Relaxed surfaces of Hf3ZrB4N (Pmmm)

Miller indices refer to the conventional cell with roughly a = 3.2 Å, b = 3.4 Å, c = 9.7 Å. A slab's termination, or an adsorbate's site, needn't be the most stable one. Unless it was free, the lattice is the bulk crystal's, which may come from another functional.

A (001) slab (8 B, 6 Hf, 2 N and 2 Zr atoms), relaxed in PBEsol with the first 8 atoms held:
18
Lattice="3.1642 0 0 0 3.4138 0 0 0 32.0739" pbc="T T F"
B 0 0 12.033
Hf 1.582 1.707 12.835
Zr 0 0 14.97
N 1.582 1.707 14.97
Hf 1.582 1.707 17.104
B 0 0 17.906
B 1.582 0 18.859
Hf 0 1.707 19.772
Hf 1.582 1.707 7.533
B 0 0 8.345
B 1.582 0 9.254
Hf 0 1.707 10.162
B 1.582 0 11.094
B 1.582 0 20.684
B 0 0 21.661
Hf 1.582 1.707 22.42
Zr 0 0 24.436
N 1.582 1.707 24.643

A (111) slab (20 B, 15 Hf, 5 N and 5 Zr atoms), relaxed in PBEsol:
45
Lattice="4.6547 0 0 2.151 9.8806 0 0 0 25.4024" pbc="T T F"
B 4.711 1.936 7.656
Hf 2.369 2.587 7.695
N 2.408 4.663 8.081
B 5.78 8.747 8.103
Hf 3.384 9.618 8.223
Zr 4.725 4.568 8.331
B 3.595 0.616 8.369
Hf 2.336 6.751 8.66
B 4.696 7.584 8.857
B 2.505 1.269 9.764
Hf 4.838 2.036 9.983
B 3.575 8.191 10.213
Zr 2.517 4.12 10.429
N 4.849 4.114 10.471
Hf 5.91 9.081 10.49
B 1.424 0.073 10.656
Hf 4.842 6.219 10.903
B 2.502 6.987 11.108
B 0.355 0.723 12.041
Hf 2.671 1.508 12.225
B 6.081 7.627 12.477
N 2.68 3.578 12.701
Zr 5.007 3.578 12.701
Hf 3.755 8.518 12.701
B 6.084 9.409 12.925
Hf 2.689 5.648 13.177
B 5.005 6.432 13.361
B 2.858 0.168 14.294
Hf 0.518 0.936 14.5
B 3.936 7.082 14.747
N 5.166 3.042 14.931
Hf 6.256 7.955 14.913
Zr 2.843 3.035 14.974
B 3.936 8.845 15.19
Hf 5.177 5.119 15.42
B 2.855 5.887 15.638
B 2.815 9.452 16.545
Hf 3.024 0.405 16.742
B 1.765 6.539 17.033
Zr 0.635 2.588 17.071
Hf 4.127 7.418 17.179
N 2.952 2.493 17.322
B 6.386 8.289 17.299
Hf 2.991 4.568 17.707
B 5.304 5.219 17.747

A (110) slab (40 B, 30 Hf, 10 N and 10 Zr atoms), relaxed in PBEsol:
90
Lattice="4.6547 0 0 0 19.2084 0 0 0 26.6032" pbc="T T F"
Hf 1.243 0 7.593
B 3.625 0.855 7.652
B 3.625 18.353 7.652
N 0.25 4.827 8.56
Hf 0.195 6.933 8.641
Hf 0.195 12.275 8.641
N 0.25 14.382 8.56
B 2.521 1.832 8.653
Hf 0.174 2.675 8.653
Hf 0.174 16.534 8.653
B 2.521 17.376 8.653
Zr 2.556 4.855 8.822
B 2.523 7.575 8.762
B 2.523 11.633 8.762
Zr 2.556 14.354 8.822
B 1.44 8.669 9.75
B 1.44 10.54 9.75
B 1.413 0.911 9.833
Hf 3.73 9.604 9.778
B 1.413 18.297 9.833
Hf 3.748 0 9.902
B 0.342 1.877 10.986
Hf 2.674 2.662 10.964
Zr 0.36 4.799 10.971
N 2.691 4.808 11.007
Hf 2.697 6.945 11.003
B 0.362 7.751 10.957
B 0.362 11.457 10.957
Hf 2.697 12.263 11.003
Zr 0.36 14.41 10.971
N 2.691 14.401 11.007
Hf 2.674 16.547 10.964
B 0.342 17.332 10.986
B 3.937 8.698 12.11
Hf 1.612 9.604 12.117
B 3.937 10.51 12.11
Hf 1.586 0 12.175
B 3.925 0.919 12.164
B 3.925 18.29 12.164
B 2.849 1.859 13.305
Hf 0.527 2.672 13.306
N 0.529 4.802 13.302
Zr 2.856 4.802 13.302
Hf 0.531 6.933 13.298
B 2.863 7.745 13.299
B 2.863 11.463 13.299
Hf 0.531 12.276 13.298
N 0.529 14.406 13.302
Zr 2.856 14.406 13.302
Hf 0.527 16.537 13.306
B 2.849 17.349 13.305
B 1.788 8.685 14.44
Hf 4.127 9.604 14.428
B 1.788 10.523 14.44
Hf 4.1 0 14.486
B 1.775 0.906 14.493
B 1.775 18.303 14.493
B 0.696 1.853 15.646
Hf 3.016 2.659 15.6
Zr 0.698 4.806 15.632
N 3.022 4.797 15.597
Hf 3.038 6.942 15.64
B 0.716 7.728 15.618
B 0.716 11.481 15.618
Hf 3.038 12.266 15.64
Zr 0.698 14.403 15.632
N 3.022 14.412 15.597
Hf 3.016 16.549 15.6
B 0.696 17.356 15.646
Hf 1.964 9.604 16.701
Hf 1.983 0 16.825
B 4.3 8.693 16.77
B 4.3 10.515 16.77
B 4.273 0.936 16.853
B 4.273 18.273 16.853
B 3.189 2.029 17.841
Zr 3.157 4.749 17.781
Zr 3.157 14.459 17.781
B 3.189 17.179 17.841
Hf 0.863 2.671 17.962
N 0.808 4.778 18.044
Hf 0.884 6.93 17.951
B 3.191 7.772 17.95
B 3.191 11.436 17.95
Hf 0.884 12.279 17.951
N 0.808 14.431 18.044
Hf 0.863 16.538 17.962
B 2.087 8.749 18.951
Hf 4.47 9.604 19.01
B 2.087 10.459 18.951
